Relaxed structures: I4/mmm In(001) on P63/mmc Nb4AlC3(0001)

12 cells of In(001) on 15 of Nb4AlC3(0001), with [110] along [11-20]; the film is strained by +0.6% and −3.2% in the plane and +3.2% along its normal. The learned potential PET-MAD placed the film on the substrate, for up to three pairs of terminations. DFT then relaxed up to 6 Å on each side of the interface, with the rest of the substrate held and the rest of the film rigid, and the same atoms of each slab alone.

The interface (Al15C45In60Nb60), relaxed in r2SCAN+rVV10:
180
Lattice="-9.4058 0 0 4.7029 -13.5762 0 0 0 35.84" pbc="T T F"
Nb -3.133 -10.862 7.059
Nb 0.002 -10.862 7.059
Nb 3.137 -10.862 7.059
Nb -4.701 -8.147 7.059
Nb -1.566 -8.147 7.059
Nb 1.57 -8.147 7.059
Nb -6.269 -5.432 7.059
Nb -3.133 -5.432 7.059
Nb 0.002 -5.432 7.059
Nb -7.836 -2.716 7.059
Nb -4.701 -2.716 7.059
Nb -1.566 -2.716 7.059
Nb -9.404 -0.001 7.059
Nb -6.269 -0.001 7.059
Nb -3.133 -0.001 7.059
C -3.134 -12.673 8.167
C 0.001 -12.673 8.167
C 3.136 -12.673 8.167
C -4.702 -9.957 8.167
C -1.567 -9.957 8.167
C 1.568 -9.957 8.167
C -6.27 -7.242 8.167
C -3.134 -7.242 8.167
C 0.001 -7.242 8.167
C -4.702 -4.527 8.167
C -1.567 -4.527 8.167
C 1.568 -4.527 8.167
C -6.27 -1.812 8.167
C -3.134 -1.812 8.167
C 0.001 -1.812 8.167
Nb -4.701 -11.765 9.542
Nb -1.566 -11.765 9.542
Nb 1.569 -11.765 9.542
Nb -6.269 -9.05 9.542
Nb -3.134 -9.05 9.542
Nb 0.002 -9.05 9.542
Nb -4.701 -6.335 9.542
Nb -1.566 -6.335 9.542
Nb 1.569 -6.335 9.542
Nb -6.269 -3.62 9.542
Nb -3.134 -3.62 9.542
Nb 0.002 -3.62 9.542
Nb -7.837 -0.905 9.542
Nb -4.701 -0.905 9.542
Nb -1.566 -0.905 9.542
C -3.134 -10.863 10.838
C 0.001 -10.863 10.838
C 3.136 -10.863 10.838
C -4.702 -8.148 10.838
C -1.566 -8.148 10.838
C 1.569 -8.148 10.838
C -6.269 -5.433 10.838
C -3.134 -5.433 10.838
C 0.001 -5.433 10.838
C -7.837 -2.718 10.838
C -4.702 -2.718 10.838
C -1.567 -2.718 10.838
C -6.269 -0.003 10.838
C -3.134 -0.003 10.838
C 0.001 -0.003 10.838
Nb -3.137 -12.672 12.175
Nb 0.002 -12.672 12.174
Nb 3.136 -12.671 12.179
Nb -4.702 -9.956 12.18
Nb -1.567 -9.959 12.178
Nb 1.567 -9.956 12.18
Nb -6.27 -7.24 12.178
Nb -3.133 -7.243 12.178
Nb -0.001 -7.244 12.178
Nb -4.702 -4.525 12.175
Nb -1.567 -4.531 12.173
Nb 1.567 -4.525 12.176
Nb -6.271 -1.812 12.174
Nb -3.134 -1.813 12.175
Nb 0 -1.813 12.176
C -4.703 -11.765 13.471
C -1.567 -11.773 13.466
C 1.571 -11.767 13.469
C -3.134 -9.055 13.475
C 0.001 -9.056 13.474
C -6.269 -9.046 13.472
C -4.702 -6.336 13.467
C -1.567 -6.341 13.471
C 1.569 -6.336 13.468
C -6.271 -3.621 13.466
C -3.134 -3.619 13.464
C 0.001 -3.619 13.466
C -7.841 -0.908 13.466
C -4.7 -0.909 13.463
C -1.567 -0.904 13.467
Nb -3.131 -10.868 14.671
Nb 0.002 -10.872 14.668
Nb 3.137 -10.855 14.676
Nb -1.566 -8.152 14.669
Nb -4.699 -8.141 14.677
Nb 1.566 -8.144 14.677
Nb -6.27 -5.43 14.672
Nb -3.132 -5.427 14.658
Nb -0.001 -5.429 14.658
Nb -7.841 -2.717 14.673
Nb -4.701 -2.717 14.668
Nb -1.568 -2.717 14.656
Nb -6.27 -0.01 14.662
Nb -3.133 -0.002 14.668
Nb -0.002 0.001 14.671
Al -4.684 -9.956 16.85
Al 1.552 -9.96 16.848
Al -3.091 -12.722 16.879
Al -0.041 -12.723 16.876
Al 3.127 -12.653 16.854
Al -1.55 -10.063 16.896
Al -6.271 -7.223 16.867
Al -3.187 -7.199 16.863
Al 0.039 -7.217 16.864
Al -1.568 -4.562 16.861
Al -7.773 -4.492 16.872
Al -4.767 -4.476 16.87
Al -6.264 -1.793 16.897
Al -3.161 -1.802 16.855
Al 0.013 -1.805 16.862
In -1.625 -7.983 19.115
In 0.427 -5.459 19.244
In -1.604 -2.867 19.173
In -1.563 -11.869 19.265
In -3.662 -5.454 19.259
In -6.293 -3.373 19.31
In -8.356 -0.796 19.307
In -4.217 -0.811 19.298
In -4.17 -9.908 19.519
In 0.94 -9.854 19.5
In 3.064 -12.375 19.568
In -6.294 -7.458 19.587
In -3.966 -3.121 21.539
In 0.764 -3.14 21.531
In -3.941 -12.211 21.623
In 0.712 -12.192 21.632
In -3.921 -7.578 21.64
In -1.601 -5.335 21.622
In -1.613 -9.859 21.654
In 0.728 -7.576 21.654
In -6.301 -5.312 21.731
In -1.595 -0.974 21.671
In -6.31 -0.865 21.665
In 3.096 -9.909 21.769
In -1.608 -12.151 24.022
In 3.095 -12.151 24.022
In -3.959 -9.888 24.022
In 0.744 -9.888 24.022
In -6.311 -7.626 24.022
In -1.608 -7.626 24.022
In -3.959 -5.363 24.022
In 0.744 -5.363 24.022
In -6.311 -3.1 24.022
In -1.608 -3.1 24.022
In -8.662 -0.837 24.022
In -3.959 -0.837 24.022
In -3.96 -12.157 26.41
In 0.743 -12.157 26.41
In -1.609 -9.894 26.41
In 3.094 -9.894 26.41
In -3.96 -7.631 26.41
In 0.743 -7.631 26.41
In -6.312 -5.369 26.41
In -1.609 -5.369 26.41
In -3.96 -3.106 26.41
In 0.743 -3.106 26.41
In -6.312 -0.843 26.41
In -1.609 -0.843 26.41
In -1.609 -12.154 28.815
In 3.094 -12.154 28.815
In -3.961 -9.891 28.815
In 0.742 -9.891 28.815
In -6.312 -7.628 28.815
In -1.609 -7.628 28.815
In -3.96 -5.366 28.815
In 0.742 -5.366 28.815
In -6.312 -3.103 28.815
In -1.609 -3.103 28.815
In -8.663 -0.84 28.815
In -3.961 -0.84 28.815

The strained slab of I4/mmm In(001) alone (In60), relaxed in r2SCAN+rVV10:
60
Lattice="-9.4058 0 0 4.7029 -13.5762 0 0 0 23.04" pbc="T T F"
In -1.639 -12.131 6.727
In 3.064 -12.131 6.727
In -3.99 -9.868 6.727
In 0.713 -9.868 6.727
In -6.342 -7.605 6.727
In -1.639 -7.605 6.727
In -3.99 -5.343 6.727
In 0.713 -5.343 6.727
In -6.342 -3.08 6.727
In -1.639 -3.08 6.727
In -8.693 -0.817 6.727
In -3.99 -0.817 6.727
In -3.99 -12.132 9.132
In 0.713 -12.132 9.132
In -1.638 -9.869 9.132
In 3.065 -9.869 9.132
In -3.99 -7.607 9.132
In 0.713 -7.607 9.132
In -6.341 -5.344 9.132
In -1.638 -5.344 9.132
In -3.99 -3.081 9.132
In 0.713 -3.081 9.132
In -6.341 -0.819 9.132
In -1.638 -0.819 9.132
In -1.636 -12.13 11.519
In 3.067 -12.13 11.519
In -3.988 -9.868 11.519
In 0.715 -9.868 11.519
In -6.339 -7.605 11.519
In -1.636 -7.605 11.519
In -3.988 -5.342 11.519
In 0.715 -5.342 11.519
In -6.339 -3.08 11.519
In -1.636 -3.08 11.519
In -8.691 -0.817 11.519
In -3.988 -0.817 11.519
In -3.988 -12.136 13.908
In 0.714 -12.136 13.908
In -1.637 -9.873 13.908
In 3.066 -9.873 13.908
In -3.988 -7.611 13.908
In 0.714 -7.611 13.908
In -6.34 -5.348 13.908
In -1.637 -5.348 13.908
In -3.989 -3.086 13.908
In 0.714 -3.086 13.908
In -6.34 -0.823 13.908
In -1.637 -0.823 13.908
In -1.637 -12.133 16.313
In 3.066 -12.133 16.313
In -3.989 -9.871 16.313
In 0.714 -9.871 16.313
In -6.34 -7.608 16.313
In -1.638 -7.608 16.313
In -3.989 -5.345 16.313
In 0.714 -5.345 16.313
In -6.34 -3.083 16.313
In -1.637 -3.083 16.313
In -8.692 -0.82 16.313
In -3.989 -0.82 16.313
